Relaxed structures from a DFT study of a free-standing (001) film of 6 cation layers cut from polar orthorhombic (Pca21) Hf0.5Zr0.5O2; polar axis c, Hf and Zr in alternate planes, at +1.5% biaxial strain, bare, faces named by its polarization as cut

They can include metastable forms, forms that only their symmetry keeps from distorting, and reference structures, such as a clean host or a free molecule. Many lattices were held, and may come from another functional. Learned potentials proposed many of the starting structures, and made any amorphous part.

A bulk crystal (Hf0.5Zr0.5O2), relaxed in r2SCAN+rVV10 with the lattice of the film's plane held:
{"group": "P2_1", "cell": {"a": 5.114, "b": 5.016, "c": 5.328, "beta": 90.02}, "sites": [["Hf", "2a", 0.2671, 0.7528, 0.9682], ["O", "2a", 0.0649, 0.3966, 0.8669], ["O", "2a", 0.0716, 0.8916, 0.6342], ["O", "2a", 0.4638, 0.5036, 0.2257], ["O", "2a", 0.466, 0.0033, 0.27], ["Zr", "2a", 0.2648, 0.2541, 0.5309]]}

A film (6 Hf, 24 O and 6 Zr atoms), relaxed in r2SCAN+rVV10:
36
Lattice="5.1137 0 0 -0.0016 5.3276 0 0 0 28.4" pbc="T T F"
O 4.792 1.799 6.987
O 0.349 4.471 6.999
Zr 4.182 3.39 7.982
Hf 0.915 0.726 8.078
O 2.477 2.019 8.801
O 2.582 4.714 8.805
O 5.109 2.181 9.474
O 5.059 4.864 9.481
Hf 3.564 0.806 10.255
Zr 1.511 3.469 10.254
O 2.944 2.523 11.308
O 2.146 5.196 11.328
O 4.691 0.789 12
O 0.404 3.46 12.019
Zr 4.041 2.53 13.065
Hf 1.03 5.192 13.069
O 2.496 1.145 13.932
O 2.564 3.832 13.935
O 0.009 1.286 14.465
O 5.052 3.973 14.469
Zr 1.484 2.588 15.336
Hf 3.587 5.254 15.332
O 2.963 1.662 16.38
O 2.133 4.331 16.401
O 0.388 2.599 17.093
O 4.701 5.254 17.074
Zr 4.068 1.657 18.146
Hf 1.007 4.319 18.144
O 2.504 0.262 18.919
O 2.553 2.945 18.926
O 0.028 0.414 19.595
O 5.034 3.109 19.598
Hf 3.472 4.403 20.322
Zr 1.626 1.741 20.418
O 2.909 0.66 21.4
O 2.234 3.332 21.413
